Relaxed point defects in HfAl4C4 (P-3m1)

Each is one defect in a periodic cell, named by the atoms that it adds and removes. Nearby atoms may have rearranged, and its site needn't be the most stable one. Unless it was free, the lattice is the bulk crystal's, which may come from another functional.

Br in place of one C atom (Al56BrC55Hf14), relaxed in r2SCAN:
126
Lattice="-8.315 -2.8804 0 1.663 8.6412 0 4.989 14.402 -21.9239" pbc="T T T"
C -3.317 11.518 -21.911
C -1.665 14.404 -21.889
C 1.663 14.402 -21.881
C -0.001 17.293 -21.912
C 3.329 17.284 -21.889
C 1.655 20.157 -21.912
C 4.989 20.159 -21.889
Hf 0.001 19.201 -20.582
Hf 0.011 13.446 -20.536
Hf 3.318 13.447 -20.537
Hf -1.663 16.322 -20.538
Hf 1.663 16.311 -20.537
Hf 4.991 16.321 -20.538
Hf 3.328 19.201 -20.537
C -1.664 12.483 -19.177
C 1.66 12.48 -19.183
C -0.001 15.365 -19.183
C 3.328 15.362 -19.182
C -1.664 18.243 -19.176
C 1.663 18.242 -19.177
C 4.988 18.243 -19.187
Al -3.317 11.515 -18.279
Al -0.011 11.517 -18.279
Al -1.663 14.399 -18.277
Al 1.663 14.403 -18.275
Al 0.001 17.294 -18.279
Al 3.323 17.284 -18.277
Al 4.992 20.165 -18.277
C -3.326 11.522 -16.353
C -0.001 11.522 -16.353
C 3.325 11.521 -16.353
C -1.663 14.403 -16.353
C 1.663 14.402 -16.353
C 0 17.283 -16.353
C 3.327 17.282 -16.353
Al -3.326 9.601 -16.044
Al 0 9.602 -16.044
Al -1.664 12.482 -16.044
Al 1.662 12.481 -16.043
Al -0.001 15.364 -16.043
Al 3.327 15.362 -16.044
Al 4.989 18.243 -16.041
Al -1.663 8.642 -14.221
Al -3.326 11.522 -14.221
Al -0.001 11.522 -14.22
Al 3.326 11.522 -14.219
Al -1.663 14.402 -14.22
Al 1.663 14.402 -14.218
Al 3.326 17.282 -14.22
C -4.989 6.721 -13.866
C -3.326 9.602 -13.866
C 0 9.601 -13.867
C -1.664 12.482 -13.866
C 1.662 12.482 -13.868
C 0 15.362 -13.867
C 3.326 15.362 -13.866
Al -4.988 6.717 -11.964
Al -1.662 6.721 -11.966
Al -3.327 9.6 -11.966
Al -0.001 9.602 -11.966
Al -1.667 12.483 -11.965
Al 1.663 12.482 -11.967
Al 3.329 15.364 -11.965
C -3.327 5.76 -10.955
C -1.663 8.641 -10.959
C 1.664 8.64 -10.955
C -3.326 11.523 -10.955
C -0.001 11.521 -10.96
C 3.326 11.521 -10.96
C 1.663 14.403 -10.96
Al -4.989 4.801 -9.972
Al -3.326 7.681 -9.989
Al 0 7.681 -9.989
Al -1.663 10.561 -9.989
Al 1.665 10.562 -9.99
Al -0.001 13.44 -9.99
Al 3.325 13.443 -9.99
C -4.989 4.8 -8.051
C -1.662 4.796 -8.076
C -3.325 7.686 -8.074
C -0.005 7.679 -8.074
C -1.659 10.558 -8.074
C 1.666 10.564 -8.076
C 3.322 13.443 -8.076
Al -0.003 5.761 -7.759
Al -4.987 8.644 -7.758
Al -1.663 8.641 -7.759
Al 0.002 11.518 -7.759
Al -4.989 2.873 -7.739
Al -3.319 5.764 -7.739
Al 1.656 8.645 -7.739
Al -6.678 1.916 -5.942
Al -4.989 4.8 -5.908
Al -1.646 4.78 -5.942
Al -3.333 7.704 -5.937
Al -0.017 7.663 -5.937
Al -1.639 10.555 -5.937
Al 1.672 10.586 -5.942
C -4.99 2.86 -5.596
C -1.659 2.875 -5.563
C -3.308 5.77 -5.596
C -0.007 5.76 -5.563
C -4.986 8.647 -5.564
C 1.646 8.652 -5.595
C -1.663 8.641 -5.54
Al -4.997 2.376 -3.763
Al -2.885 6.006 -3.763
Al 1.231 8.899 -3.763
Al -6.684 -0.055 -3.62
Al -1.694 2.935 -3.62
Al 0.063 5.761 -3.62
Al -1.663 8.641 -3.587
Br -4.988 4.8 -2.981
C -6.652 1.895 -2.704
C -3.327 1.914 -2.7
C -0.021 1.932 -2.704
C -1.641 4.813 -2.704
C -3.319 7.682 -2.7
C -0.004 7.685 -2.7
Hf -1.659 0.938 -1.255
Hf -4.972 0.975 -1.254
Hf 0 3.842 -1.31
Hf -1.685 6.73 -1.254
Hf -6.77 3.773 -1.191
Hf -3.209 3.772 -1.19
Hf -4.989 6.858 -1.191
